Relaxed crystal structures

V3Mn4Al (Pmmm), relaxed in r2SCAN:
{"group": "Pmmm", "cell": {"a": 3.02, "b": 4.239, "c": 8.474}, "sites": [["V", "1a", 0, 0, 0], ["V", "2r", 0, 0.5, 0.2563], ["Mn", "1f", 0.5, 0.5, 0], ["Mn", "1h", 0.5, 0.5, 0.5], ["Mn", "2s", 0.5, 0, 0.2456], ["Al", "1c", 0, 0, 0.5]]}

V3Mn4Al (Im-3m), relaxed in r2SCAN:
{"group": "Im-3m", "cell": {"a": 6.003}, "sites": [["Al", "2a", 0, 0, 0], ["V", "6b", 0, 0.5, 0.5], ["Mn", "8c", 0.25, 0.25, 0.25]]}

Mn3Al2Ge (C2/m), relaxed in r2SCAN:
{"group": "C2/m", "cell": {"a": 8.271, "b": 3.894, "c": 5.344, "beta": 104.84}, "sites": [["Mn", "2a", 0, 0, 0], ["Mn", "4i", 0.3325, 0, 0.6656], ["Al", "4i", 0.3336, 0, 0.1615], ["Ge", "2c", 0, 0, 0.5]]}
